Relaxed structures from a DFT study of S on Se's site in free-standing monolayer PdSe2 (pentagonal)

They can include metastable forms and reference structures, such as a clean host or a free molecule. Learned potentials proposed many of the starting structures, and made any amorphous part.

A slab (Pd24SSe47, charge +2, net moment 2 μB), relaxed in r2SCAN+rVV10:
72
Lattice="16.9274 11.692 0 -16.9274 11.692 0 0 0 18" pbc="T T F"
Se -14.112 10.159 8.188
Se 14.066 10.164 8.249
Se 4.426 18.923 8.241
Se -1.214 1.373 8.257
Se -2.84 4.311 8.266
Se 2.799 4.313 8.286
Se -6.861 7.241 8.276
Se -1.218 7.239 8.275
Se 4.415 7.237 8.302
Se 10.062 7.243 8.303
Se -8.478 10.163 8.273
Se -2.838 10.17 8.278
Se 2.8 10.16 8.298
Se 8.446 10.161 8.294
Se -12.519 13.084 8.279
Se -6.868 13.09 8.291
Se -1.218 13.098 8.294
Se 4.42 13.083 8.283
Se 10.064 13.085 8.278
Se -8.485 16.007 8.298
Se -2.835 16.022 8.297
Se 2.802 16.011 8.277
Se 8.449 16.008 8.274
Se -1.222 18.96 8.303
Pd -0.619 3.605 9.02
Pd 5.013 3.618 9.049
Pd -9.083 6.547 9.026
Pd -3.439 6.543 9.025
Pd 2.193 6.538 9.049
Pd -11.905 9.465 8.993
Pd -6.26 9.469 9.037
Pd -0.621 9.47 9.04
Pd -14.763 12.375 8.955
Pd -9.089 12.389 9.036
Pd -3.439 12.398 9.043
Pd 2.201 12.393 9.049
Pd 7.844 12.394 9.04
Pd 13.493 12.387 9.024
Pd 5.024 15.316 9.028
Pd 10.668 15.315 9.034
Pd 2.204 18.251 9.013
Pd -0.614 21.214 8.969
Pd 7.842 6.544 9.058
Pd 5.021 9.468 9.054
Pd 10.668 9.474 9.052
Pd -6.263 15.318 9.051
Pd -0.615 15.33 9.051
Pd -3.438 18.252 9.057
S -16.917 11.689 9.544
Se 1.603 20.501 9.72
Se -4.036 2.926 9.785
Se 1.59 2.9 9.774
Se -0.03 5.836 9.789
Se 5.621 5.846 9.809
Se -5.658 5.853 9.789
Se -9.693 8.775 9.778
Se -4.039 8.773 9.786
Se 1.592 8.769 9.807
Se 7.242 8.776 9.812
Se -11.313 11.685 9.781
Se -5.659 11.699 9.798
Se -0.02 11.7 9.805
Se 5.625 11.701 9.8
Se 11.271 11.707 9.796
Se -9.693 14.613 9.805
Se -4.041 14.626 9.803
Se 1.605 14.628 9.8
Se 7.243 14.626 9.792
Se -5.657 17.546 9.809
Se 5.621 17.549 9.774
Se -0.005 17.565 9.802
Se -4.035 20.483 9.803

A slab (Pd24SSe47, charge +1, net moment 1 μB), relaxed in r2SCAN+rVV10:
72
Lattice="16.9274 11.692 0 -16.9274 11.692 0 0 0 18" pbc="T T F"
Se -14.107 10.16 8.182
Se 14.069 10.163 8.241
Se 4.428 18.923 8.233
Se -1.214 1.376 8.255
Se -2.837 4.306 8.257
Se 2.802 4.318 8.286
Se -6.864 7.237 8.268
Se -1.219 7.242 8.28
Se 4.415 7.241 8.301
Se 10.059 7.241 8.299
Se -8.475 10.165 8.271
Se -2.834 10.165 8.275
Se 2.803 10.164 8.306
Se 8.449 10.162 8.303
Se -12.52 13.087 8.27
Se -6.869 13.087 8.286
Se -1.221 13.098 8.298
Se 4.418 13.083 8.29
Se 10.06 13.082 8.278
Se -8.482 16.01 8.298
Se -2.836 16.017 8.283
Se 2.805 16.012 8.28
Se 8.452 16.008 8.28
Se -1.226 18.963 8.291
Pd -14.76 12.376 8.947
Pd -0.618 3.603 9.019
Pd 5.013 3.62 9.047
Pd -9.083 6.547 9.025
Pd -3.438 6.541 9.021
Pd -11.904 9.467 8.988
Pd -6.259 9.468 9.03
Pd -0.62 9.469 9.047
Pd -9.089 12.39 9.033
Pd -3.44 12.396 9.039
Pd 7.843 12.393 9.047
Pd 13.496 12.387 9.022
Pd -6.261 15.316 9.046
Pd -0.618 15.331 9.045
Pd 5.023 15.318 9.037
Pd 10.67 15.312 9.031
Pd -3.438 18.25 9.046
Pd 2.207 18.253 9.008
Pd -0.611 21.214 8.962
Pd 2.196 6.541 9.055
Pd 7.841 6.544 9.056
Pd 5.021 9.47 9.062
Pd 10.669 9.472 9.051
Pd 2.201 12.396 9.058
S -16.912 11.686 9.541
Se 1.604 20.503 9.718
Se -4.035 2.926 9.788
Se 1.587 2.899 9.771
Se -5.654 5.85 9.785
Se -0.024 5.835 9.788
Se 5.623 5.849 9.815
Se -9.695 8.775 9.772
Se -4.042 8.77 9.787
Se 1.591 8.772 9.818
Se 7.238 8.772 9.813
Se -11.312 11.689 9.779
Se -5.657 11.695 9.795
Se -0.017 11.7 9.807
Se 5.626 11.703 9.817
Se 11.276 11.703 9.795
Se -9.697 14.612 9.798
Se -4.042 14.625 9.802
Se 1.599 14.633 9.805
Se 7.24 14.624 9.794
Se -5.652 17.544 9.806
Se -0.003 17.567 9.787
Se 5.622 17.554 9.781
Se -4.033 20.481 9.801

A slab (Pd24SSe47), relaxed in r2SCAN+rVV10:
72
Lattice="16.9274 11.692 0 -16.9274 11.692 0 0 0 18" pbc="T T F"
Se -14.107 10.156 8.178
Se 14.075 10.17 8.25
Se 4.425 18.924 8.232
Se -1.213 1.372 8.252
Se -2.834 4.309 8.267
Se 2.801 4.314 8.291
Se -6.865 7.24 8.275
Se -1.219 7.238 8.282
Se 4.411 7.239 8.306
Se 10.057 7.244 8.301
Se -8.473 10.165 8.271
Se -2.831 10.167 8.282
Se 2.805 10.161 8.307
Se 8.451 10.162 8.303
Se -12.526 13.089 8.272
Se -6.871 13.09 8.29
Se -1.222 13.095 8.294
Se 4.415 13.082 8.292
Se 10.06 13.084 8.286
Se -8.479 16.011 8.297
Se -2.832 16.02 8.285
Se 2.807 16.008 8.274
Se 8.454 16.007 8.279
Se -1.228 18.96 8.279
Pd -14.763 12.372 8.945
Pd -0.619 3.603 9.027
Pd 5.013 3.619 9.049
Pd -9.083 6.547 9.028
Pd -3.437 6.542 9.029
Pd -11.904 9.467 8.986
Pd -6.26 9.469 9.036
Pd -9.09 12.391 9.035
Pd -3.439 12.396 9.044
Pd 13.498 12.39 9.034
Pd -0.617 15.33 9.044
Pd 5.023 15.316 9.036
Pd 10.669 15.313 9.039
Pd -3.437 18.251 9.046
Pd 2.205 18.25 9.002
Pd -0.61 21.213 8.962
Pd 2.195 6.539 9.061
Pd 7.842 6.546 9.061
Pd -0.62 9.468 9.051
Pd 5.021 9.468 9.063
Pd 10.669 9.473 9.058
Pd 2.199 12.394 9.057
Pd 7.845 12.393 9.052
Pd -6.261 15.319 9.051
S -16.91 11.685 9.56
Se 1.601 20.498 9.716
Se -4.038 2.929 9.796
Se 1.582 2.892 9.775
Se -0.023 5.834 9.802
Se 5.626 5.846 9.817
Se -5.652 5.851 9.792
Se -9.698 8.776 9.778
Se -4.045 8.771 9.793
Se 1.589 8.77 9.822
Se 7.237 8.774 9.822
Se -11.311 11.687 9.774
Se -5.654 11.697 9.801
Se -0.016 11.7 9.814
Se 5.629 11.7 9.815
Se 11.28 11.704 9.805
Se -9.698 14.614 9.805
Se -4.043 14.626 9.803
Se 1.597 14.631 9.805
Se 7.238 14.626 9.8
Se -5.649 17.547 9.811
Se -0.003 17.568 9.787
Se 5.624 17.552 9.776
Se -4.034 20.48 9.801

A slab (Pd24SSe47, charge -1, net moment 1 μB), relaxed in r2SCAN+rVV10:
72
Lattice="16.9274 11.692 0 -16.9274 11.692 0 0 0 18" pbc="T T F"
Se -1.343 1.494 8.059
Se -2.887 4.345 8.223
Se -1.23 7.262 8.317
Se -14.107 10.117 8.313
Se 14.174 10.209 8.339
Se -12.534 13.088 8.346
Se 2.789 4.298 8.364
Se -6.869 7.246 8.397
Se 4.409 7.231 8.378
Se 10.059 7.245 8.372
Se -8.478 10.161 8.387
Se -2.843 10.18 8.375
Se 2.802 10.158 8.386
Se 8.457 10.17 8.382
Se -6.87 13.095 8.389
Se -1.219 13.097 8.399
Se 4.412 13.082 8.391
Se 10.06 13.081 8.379
Se -8.478 16.009 8.387
Se -2.813 16.024 8.399
Se 2.808 16 8.396
Se 8.441 16.013 8.377
Se -1.203 18.946 8.411
Se 4.415 18.923 8.373
Pd -0.676 3.647 8.947
Pd -14.766 12.336 9.02
Pd 13.496 12.426 9.047
Pd 5.001 3.615 9.138
Pd 2.185 6.531 9.119
Pd 7.842 6.545 9.136
Pd -3.447 6.559 9.08
Pd -11.895 9.462 9.112
Pd -6.262 9.477 9.149
Pd -0.628 9.475 9.122
Pd 5.02 9.462 9.136
Pd 10.683 9.479 9.114
Pd -9.089 12.391 9.135
Pd -3.438 12.406 9.144
Pd 7.846 12.393 9.145
Pd -6.26 15.326 9.144
Pd 5.024 15.308 9.15
Pd 10.662 15.317 9.112
Pd -3.426 18.255 9.134
Pd -0.556 21.178 9.136
Pd -9.084 6.547 9.15
Pd 2.199 12.386 9.155
Pd -0.607 15.32 9.171
Pd 2.206 18.237 9.162
S 0.074 23.315 9.72
Se 1.481 2.858 9.762
Se -4.02 2.964 9.808
Se -0.044 5.831 9.815
Se -4.009 20.506 9.837
Se -5.636 5.838 9.886
Se 5.623 5.845 9.894
Se -9.689 8.776 9.909
Se -4.044 8.783 9.893
Se 1.576 8.755 9.883
Se 7.238 8.773 9.89
Se -11.317 11.699 9.864
Se -5.651 11.705 9.902
Se -0.016 11.693 9.91
Se 5.63 11.689 9.901
Se 11.309 11.701 9.879
Se -9.706 14.615 9.893
Se -4.045 14.635 9.903
Se 1.606 14.615 9.923
Se 7.243 14.621 9.903
Se 5.627 17.54 9.899
Se -5.647 17.561 9.89
Se -0.007 17.55 9.941
Se 1.636 20.485 9.905

A slab (Pd24SSe47, charge -1, net moment 1 μB), relaxed in r2SCAN+rVV10:
72
Lattice="16.9274 11.692 0 -16.9274 11.692 0 0 0 18" pbc="T T F"
Se -1.229 1.379 8.204
Se -2.844 4.312 8.24
Se -14.09 10.153 8.165
Se 14.06 10.163 8.2
Se 4.441 18.93 8.237
Se 2.812 4.318 8.294
Se -6.865 7.238 8.268
Se -1.231 7.244 8.283
Se 4.425 7.248 8.317
Se 10.057 7.24 8.275
Se -8.477 10.165 8.288
Se -2.837 10.161 8.292
Se 2.81 10.161 8.325
Se 8.44 10.165 8.305
Se -12.504 13.097 8.269
Se -6.867 13.087 8.274
Se -1.232 13.09 8.306
Se 4.429 13.087 8.303
Se 10.056 13.083 8.262
Se -8.487 16.012 8.302
Se -2.836 16.01 8.282
Se 2.815 16.006 8.288
Se 8.444 16.01 8.291
Se -1.243 18.952 8.259
Pd -14.76 12.382 8.91
Pd -0.619 21.214 8.914
Pd -0.624 3.602 8.989
Pd -9.081 6.549 9.041
Pd -3.447 6.54 9.022
Pd -11.893 9.473 8.996
Pd -6.269 9.462 9.045
Pd 10.657 9.466 9.041
Pd -9.086 12.392 9.041
Pd -3.448 12.392 9.048
Pd 13.488 12.387 8.989
Pd -6.273 15.313 9.045
Pd -0.616 15.324 9.043
Pd 10.659 15.306 9.028
Pd -3.448 18.245 9.027
Pd 2.208 18.257 8.987
Pd 5.025 3.626 9.057
Pd 2.199 6.547 9.059
Pd 7.845 6.548 9.061
Pd -0.622 9.469 9.057
Pd 5.029 9.475 9.079
Pd 2.203 12.402 9.063
Pd 7.845 12.395 9.058
Pd 5.032 15.32 9.052
S -16.913 11.685 9.476
Se 0 17.566 9.749
Se 1.602 20.508 9.692
Se -4.038 2.924 9.765
Se 1.581 2.894 9.755
Se -5.66 5.843 9.785
Se -0.021 5.826 9.766
Se 5.635 5.852 9.826
Se -9.694 8.777 9.801
Se -4.047 8.767 9.801
Se 1.595 8.772 9.835
Se 7.243 8.776 9.832
Se -11.305 11.694 9.779
Se -5.668 11.696 9.801
Se -0.012 11.698 9.805
Se 5.634 11.706 9.829
Se 11.274 11.702 9.78
Se -9.691 14.617 9.82
Se -4.051 14.626 9.8
Se 1.605 14.639 9.82
Se 7.243 14.626 9.82
Se -5.662 17.546 9.796
Se 5.628 17.557 9.788
Se -4.033 20.483 9.765

A slab (Pd24SSe47, charge -2), relaxed in r2SCAN+rVV10:
72
Lattice="16.9274 11.692 0 -16.9274 11.692 0 0 0 18" pbc="T T F"
Se -1.534 1.57 7.741
Se -2.92 4.361 8.06
Se -1.216 7.269 8.24
Se -6.902 7.252 8.335
Se -8.509 10.16 8.349
Se -2.833 10.203 8.307
Se -6.883 13.119 8.331
Se 10.05 7.275 8.394
Se 14.341 10.299 8.441
Se -12.585 13.076 8.373
Se -1.189 13.115 8.424
Se 10.046 13.061 8.441
Se -8.487 16.028 8.382
Se 8.399 16.001 8.406
Se -2.766 16.059 8.419
Se 2.74 4.254 8.469
Se 4.387 7.223 8.49
Se -14.133 10.056 8.509
Se 2.804 10.149 8.513
Se 8.45 10.175 8.482
Se 4.394 18.917 8.523
Se 4.408 13.071 8.558
Se 2.813 15.984 8.553
Se -1.143 19.002 8.555
Pd -0.735 3.621 8.798
Pd -3.451 6.571 8.956
Pd 13.482 12.474 9.03
Pd -6.274 9.49 9.062
Pd -0.644 9.471 9.105
Pd 10.705 9.499 9.144
Pd -9.092 12.395 9.098
Pd -3.432 12.421 9.088
Pd -6.258 15.344 9.105
Pd 10.646 15.325 9.074
Pd -3.395 18.286 9.148
Pd 4.974 3.594 9.185
Pd -9.084 6.547 9.177
Pd 2.152 6.503 9.184
Pd 7.84 6.546 9.179
Pd -11.885 9.453 9.223
Pd -14.755 12.285 9.185
Pd 5.015 9.445 9.268
Pd 2.188 12.37 9.289
Pd 7.843 12.389 9.257
Pd -0.598 15.323 9.255
Pd 5.032 15.296 9.297
Pd 2.212 18.22 9.348
Pd -0.492 21.197 9.413
Se -4.012 3.026 9.714
Se 1.329 2.785 9.773
Se -5.618 5.849 9.788
Se -0.106 5.785 9.751
Se -4.055 8.796 9.796
Se -5.652 11.711 9.815
Se -3.97 20.547 9.822
Se 1.52 8.722 9.942
Se -9.648 8.787 9.939
Se -11.305 11.715 9.878
Se 11.341 11.712 9.939
Se -9.706 14.606 9.874
Se -4.047 14.643 9.862
Se -5.626 17.572 9.864
Se 5.628 5.815 9.956
Se 7.244 8.754 9.984
Se -0.054 11.674 9.956
Se 5.64 11.669 10.046
Se 7.27 14.627 10.004
Se 5.657 17.537 10.012
Se 1.59 14.595 10.058
Se -0.021 17.54 10.084
Se 1.679 20.452 10.17
S -16.66 11.524 10.259

A slab (Pd24SSe47, charge -2), relaxed in r2SCAN+rVV10:
72
Lattice="16.9274 11.692 0 -16.9274 11.692 0 0 0 18" pbc="T T F"
Se 14.063 10.169 8.129
Se -1.221 1.379 8.169
Se -2.835 4.303 8.209
Se -6.861 7.236 8.191
Se -1.223 7.238 8.218
Se 10.048 7.244 8.211
Se -2.828 10.147 8.18
Se -14.083 10.165 8.179
Se -6.88 13.095 8.19
Se -1.22 13.083 8.178
Se 10.051 13.084 8.227
Se -2.829 16.014 8.16
Se 4.448 18.947 8.242
Se -1.239 18.97 8.153
Se 2.815 4.325 8.338
Se -8.494 10.174 8.268
Se 2.822 10.164 8.346
Se 8.421 10.172 8.324
Se -12.503 13.108 8.31
Se 4.437 13.093 8.328
Se -8.506 16.026 8.322
Se 2.827 16.013 8.281
Se 8.44 16.014 8.304
Se 4.429 7.261 8.363
Pd -14.774 12.391 8.926
Pd -3.442 12.388 8.911
Pd 13.49 12.386 8.936
Pd -0.617 15.32 8.934
Pd -3.441 18.246 8.915
Pd -0.625 21.222 8.861
Pd -0.621 3.599 8.972
Pd -3.44 6.54 8.955
Pd -9.074 6.561 9.022
Pd -11.888 9.484 9.016
Pd -6.275 9.46 8.968
Pd -0.626 9.471 8.989
Pd 10.649 9.461 8.995
Pd -9.087 12.397 9.028
Pd 2.19 12.415 9.047
Pd -6.276 15.308 8.973
Pd 10.658 15.299 9
Pd 2.202 18.272 8.956
Pd 5.028 3.637 9.099
Pd 2.191 6.565 9.075
Pd 7.848 6.564 9.076
Pd 5.032 9.487 9.13
Pd 7.842 12.401 9.07
Pd 5.036 15.333 9.066
S -0.001 23.374 9.449
Se -0.02 17.563 9.642
Se -4.03 2.918 9.733
Se -0.036 5.832 9.728
Se -5.655 5.854 9.717
Se -4.037 8.776 9.708
Se -5.653 11.705 9.693
Se -0.043 11.707 9.716
Se 11.28 11.698 9.73
Se -4.033 14.62 9.672
Se -5.644 17.547 9.704
Se -4.024 20.477 9.683
Se 1.591 20.51 9.68
Se 1.577 2.899 9.788
Se -9.68 8.789 9.797
Se 1.577 8.787 9.841
Se -11.292 11.701 9.801
Se -9.683 14.616 9.843
Se 7.246 14.635 9.839
Se 1.589 14.652 9.793
Se 5.64 17.573 9.782
Se 5.649 5.862 9.858
Se 7.254 8.789 9.871
Se 5.639 11.722 9.862

A slab (Pd24SSe47), relaxed in HSE06:
72
Lattice="17.0428 11.6918 0 -17.0428 11.6918 0 0 0 17" pbc="T T F"
Se -14.196 10.154 7.706
Se -1.226 1.366 7.764
Se -2.843 4.308 7.775
Se 2.831 4.311 7.806
Se -6.922 7.238 7.791
Se -1.239 7.237 7.794
Se 4.433 7.236 7.823
Se 10.115 7.239 7.819
Se -8.523 10.164 7.792
Se -2.842 10.165 7.801
Se 2.834 10.159 7.822
Se 8.516 10.158 7.816
Se 14.185 10.164 7.76
Se -12.624 13.084 7.795
Se -6.928 13.088 7.814
Se -1.242 13.093 7.814
Se 4.435 13.08 7.807
Se 10.117 13.081 7.795
Se -8.528 16.007 7.82
Se -2.844 16.017 7.808
Se 2.835 16.007 7.793
Se 8.52 16.005 7.793
Se 4.442 18.923 7.753
Se -1.244 18.957 7.803
Pd -14.865 12.374 8.447
Pd -0.624 3.602 8.513
Pd 5.047 3.619 8.547
Pd -9.145 6.547 8.521
Pd -3.461 6.542 8.52
Pd -11.987 9.467 8.486
Pd -6.304 9.469 8.533
Pd -0.625 9.469 8.544
Pd 10.741 9.473 8.546
Pd -9.153 12.391 8.536
Pd -3.464 12.397 8.543
Pd 7.898 12.393 8.543
Pd 13.592 12.388 8.517
Pd -0.622 15.33 8.542
Pd 5.056 15.317 8.529
Pd 10.742 15.312 8.527
Pd -3.461 18.252 8.545
Pd 2.218 18.251 8.502
Pd -0.613 21.212 8.463
Pd 2.21 6.54 8.551
Pd 7.895 6.545 8.558
Pd 5.055 9.469 8.558
Pd 2.214 12.394 8.55
Pd -6.305 15.319 8.553
S -17.023 11.692 9.035
Se 1.583 2.9 9.246
Se 5.672 17.554 9.248
Se 1.601 20.499 9.2
Se -4.075 2.929 9.256
Se -0.013 5.837 9.265
Se 5.673 5.849 9.292
Se -5.68 5.852 9.261
Se -9.774 8.778 9.252
Se -4.083 8.773 9.265
Se 1.591 8.772 9.29
Se 7.277 8.778 9.294
Se -11.38 11.69 9.253
Se -5.684 11.699 9.278
Se -0.006 11.703 9.286
Se 5.678 11.704 9.285
Se 11.368 11.708 9.265
Se -9.775 14.617 9.283
Se -4.081 14.629 9.281
Se 1.598 14.633 9.277
Se 7.277 14.628 9.269
Se -5.678 17.552 9.286
Se 0.006 17.57 9.266
Se -4.072 20.486 9.269

A slab (Pd24SSe47, charge -1, net moment 1 μB), relaxed in HSE06:
72
Lattice="17.0428 11.6918 0 -17.0428 11.6918 0 0 0 17" pbc="T T F"
Se -1.358 1.493 7.597
Se -2.894 4.354 7.765
Se -14.196 10.107 7.848
Se -12.635 13.086 7.847
Se 2.804 4.289 7.903
Se -6.928 7.246 7.895
Se 4.426 7.23 7.913
Se 10.118 7.249 7.88
Se -1.241 7.258 7.869
Se -8.525 10.158 7.88
Se -2.848 10.176 7.905
Se 2.833 10.154 7.933
Se 8.523 10.169 7.914
Se 14.299 10.22 7.87
Se -6.923 13.097 7.884
Se -1.235 13.091 7.923
Se 4.437 13.073 7.937
Se 10.118 13.075 7.909
Se -8.525 16.011 7.884
Se -2.819 16.023 7.909
Se 2.843 15.989 7.914
Se 8.505 16.006 7.897
Se -1.22 18.949 7.919
Se 4.437 18.919 7.893
Pd -0.686 3.647 8.465
Pd -14.858 12.324 8.546
Pd 5.033 3.612 8.623
Pd -9.144 6.548 8.635
Pd 2.2 6.53 8.637
Pd 7.898 6.545 8.627
Pd -3.469 6.566 8.588
Pd -11.974 9.462 8.602
Pd -6.306 9.48 8.628
Pd -0.631 9.476 8.638
Pd 10.759 9.482 8.609
Pd -9.149 12.393 8.599
Pd -3.463 12.407 8.638
Pd 13.588 12.434 8.554
Pd -6.302 15.33 8.622
Pd 10.734 15.319 8.607
Pd 2.226 18.23 8.649
Pd -3.446 18.26 8.618
Pd 5.055 9.459 8.657
Pd 2.216 12.386 8.672
Pd 7.9 12.393 8.66
Pd -0.611 15.32 8.663
Pd 5.062 15.306 8.657
Pd -0.545 21.174 8.658
Se 1.477 2.848 9.256
Se -4.064 2.97 9.288
Se -5.67 5.849 9.342
Se -0.027 5.834 9.324
Se -11.379 11.707 9.312
Se -9.779 14.616 9.337
Se -5.674 17.567 9.347
Se -4.038 20.514 9.303
S 0.117 23.292 9.278
Se 5.676 5.841 9.367
Se -9.758 8.784 9.366
Se -4.089 8.792 9.373
Se 1.576 8.757 9.38
Se 7.282 8.771 9.375
Se -5.687 11.713 9.359
Se -0.008 11.7 9.4
Se 5.682 11.688 9.403
Se 11.393 11.702 9.363
Se -4.083 14.642 9.365
Se 1.605 14.622 9.401
Se 7.286 14.627 9.391
Se 5.681 17.546 9.374
Se 0.003 17.554 9.395
Se 1.647 20.468 9.391

A slab (Pd24SSe47, charge -1, net moment 1 μB), relaxed in HSE06:
72
Lattice="17.0428 11.6918 0 -17.0428 11.6918 0 0 0 17" pbc="T T F"
Se -14.185 10.153 7.709
Se 4.452 18.927 7.748
Se -1.231 1.367 7.766
Se -2.85 4.306 7.778
Se 2.837 4.31 7.807
Se -6.924 7.233 7.776
Se -1.247 7.234 7.801
Se 4.444 7.241 7.815
Se 10.113 7.235 7.804
Se -8.532 10.164 7.781
Se -2.848 10.161 7.797
Se 2.844 10.158 7.82
Se 8.507 10.161 7.806
Se 14.171 10.162 7.756
Se -12.612 13.089 7.786
Se -6.93 13.084 7.79
Se -1.251 13.086 7.815
Se 4.446 13.083 7.8
Se 10.117 13.077 7.785
Se -8.538 16.01 7.806
Se -2.849 16.015 7.805
Se 2.847 16.004 7.795
Se 8.512 16.006 7.785
Se -1.256 18.953 7.815
Pd -14.861 12.383 8.437
Pd -0.624 3.604 8.511
Pd 5.058 3.624 8.539
Pd -9.146 6.547 8.515
Pd -3.469 6.538 8.519
Pd 2.218 6.545 8.542
Pd 7.893 6.547 8.549
Pd -11.974 9.473 8.485
Pd -6.317 9.464 8.522
Pd -0.624 9.467 8.538
Pd 10.725 9.467 8.54
Pd -9.154 12.392 8.524
Pd -3.472 12.39 8.535
Pd 2.222 12.398 8.54
Pd 7.898 12.394 8.539
Pd 13.585 12.384 8.516
Pd -6.321 15.313 8.538
Pd -0.618 15.322 8.537
Pd 5.069 15.32 8.526
Pd 10.729 15.308 8.521
Pd -3.471 18.244 8.543
Pd 2.225 18.253 8.493
Pd -0.617 21.214 8.46
Pd 5.065 9.474 8.553
S -17.016 11.696 9.01
Se -4.087 2.929 9.25
Se 1.593 2.902 9.247
Se -0.004 5.84 9.248
Se 0.014 17.563 9.243
Se 5.674 17.557 9.246
Se 1.613 20.498 9.197
Se -5.692 5.85 9.254
Se 5.675 5.853 9.287
Se -9.767 8.776 9.253
Se -4.096 8.772 9.253
Se 1.602 8.774 9.286
Se 7.282 8.778 9.291
Se -11.376 11.696 9.25
Se -5.698 11.698 9.265
Se 0.001 11.702 9.264
Se 5.679 11.708 9.284
Se 11.359 11.704 9.263
Se -9.769 14.617 9.277
Se -4.097 14.626 9.262
Se 1.612 14.632 9.276
Se 7.285 14.627 9.272
Se -5.694 17.546 9.279
Se -4.087 20.484 9.256

A slab (Pd24SSe47, charge -2), relaxed in HSE06:
72
Lattice="17.0428 11.6918 0 -17.0428 11.6918 0 0 0 17" pbc="T T F"
Se -1.586 1.568 7.231
Se -2.938 4.358 7.561
Se -1.233 7.259 7.731
Se -6.959 7.251 7.823
Se -8.55 10.155 7.841
Se -2.846 10.2 7.802
Se -12.664 13.069 7.836
Se -6.93 13.118 7.823
Se 2.76 4.234 7.935
Se 4.414 7.216 7.939
Se 10.118 7.273 7.898
Se -1.213 13.116 7.917
Se -8.526 16.026 7.865
Se 8.465 15.997 7.901
Se -2.779 16.062 7.939
Se -14.212 10.041 8.022
Se 2.833 10.147 7.964
Se 8.525 10.172 7.977
Se 14.454 10.311 7.978
Se 4.432 13.073 8.032
Se 10.109 13.052 7.959
Se 2.845 15.986 8.042
Se 4.416 18.916 8.041
Se -1.175 19.004 8.077
Pd -0.752 3.618 8.26
Pd -3.471 6.572 8.427
Pd -6.312 9.488 8.533
Pd 13.559 12.481 8.525
Pd 5.009 3.59 8.625
Pd -9.144 6.547 8.649
Pd 2.174 6.497 8.614
Pd 7.896 6.545 8.638
Pd -0.646 9.468 8.558
Pd 10.78 9.501 8.64
Pd -9.147 12.397 8.557
Pd -3.455 12.421 8.567
Pd -6.297 15.344 8.586
Pd 10.715 15.327 8.553
Pd 5.047 9.443 8.701
Pd -11.958 9.453 8.701
Pd -14.836 12.274 8.666
Pd 2.206 12.369 8.731
Pd 7.894 12.387 8.728
Pd -0.601 15.325 8.733
Pd -3.423 18.292 8.654
Pd 5.066 15.298 8.763
Pd 2.228 18.219 8.835
Pd -0.478 21.198 8.929
Se 1.334 2.776 9.205
Se -4.058 3.038 9.176
Se -0.075 5.788 9.187
Se -5.65 5.855 9.225
Se -4.09 8.798 9.249
Se 1.532 8.722 9.346
Se -11.367 11.727 9.308
Se -5.68 11.713 9.265
Se -9.782 14.612 9.301
Se -4.083 14.645 9.328
Se -5.662 17.575 9.335
Se -4.001 20.561 9.302
Se 5.671 5.818 9.372
Se -9.716 8.791 9.391
Se 7.276 8.755 9.416
Se -0.034 11.674 9.384
Se 11.408 11.713 9.429
Se 5.68 11.665 9.473
Se 1.598 14.593 9.494
Se 7.305 14.628 9.452
Se -0.01 17.542 9.541
Se 5.71 17.536 9.471
Se 1.692 20.448 9.647
S -16.713 11.509 9.769

A slab (Pd24SSe47), relaxed in rev-vdW-DF2:
72
Lattice="17.0348 11.7633 0 -17.0348 11.7633 0 0 0 18" pbc="T T F"
Se -1.223 1.381 8.24
Se -14.194 10.221 8.167
Se 14.167 10.236 8.238
Se 4.448 19.044 8.222
Se -2.848 4.338 8.259
Se 2.82 4.343 8.28
Se -6.913 7.287 8.26
Se -1.231 7.285 8.272
Se 4.435 7.286 8.295
Se 10.116 7.29 8.289
Se -8.525 10.231 8.257
Se -2.846 10.232 8.27
Se 2.825 10.227 8.294
Se 8.505 10.226 8.29
Se -12.614 13.17 8.262
Se -6.919 13.174 8.277
Se -1.235 13.178 8.281
Se 4.439 13.165 8.279
Se 10.118 13.167 8.272
Se -8.531 16.111 8.285
Se -2.848 16.123 8.274
Se 2.827 16.11 8.261
Se 8.509 16.107 8.264
Se -1.238 19.085 8.271
Pd -14.862 12.447 8.943
Pd -0.623 3.621 9.029
Pd 5.043 3.639 9.05
Pd -9.141 6.586 9.025
Pd -3.46 6.582 9.03
Pd -11.98 9.525 8.985
Pd -6.301 9.526 9.033
Pd -9.148 12.466 9.034
Pd -3.463 12.472 9.042
Pd 13.584 12.465 9.034
Pd -6.302 15.412 9.05
Pd -0.622 15.423 9.043
Pd 5.053 15.409 9.034
Pd 10.735 15.406 9.037
Pd -3.458 18.364 9.048
Pd 2.217 18.362 9.001
Pd -0.612 21.349 8.962
Pd 2.208 6.578 9.061
Pd 7.89 6.584 9.061
Pd -0.625 9.526 9.05
Pd 5.051 9.526 9.064
Pd 10.734 9.53 9.056
Pd 2.212 12.47 9.056
Pd 7.893 12.468 9.051
S -17.015 11.756 9.568
Se 1.609 20.621 9.729
Se -4.07 2.942 9.806
Se 1.589 2.904 9.787
Se -5.686 5.883 9.802
Se -0.021 5.864 9.812
Se 5.664 5.876 9.828
Se -9.763 8.826 9.787
Se -4.076 8.821 9.803
Se 1.595 8.819 9.831
Se 7.278 8.823 9.833
Se -11.381 11.754 9.785
Se -5.688 11.764 9.81
Se -0.014 11.768 9.823
Se 5.667 11.769 9.825
Se 11.354 11.772 9.812
Se -9.764 14.699 9.815
Se -4.073 14.712 9.812
Se 1.602 14.718 9.814
Se 7.279 14.712 9.81
Se -5.682 17.651 9.821
Se -0.001 17.671 9.799
Se 5.662 17.655 9.787
Se -4.064 20.604 9.813
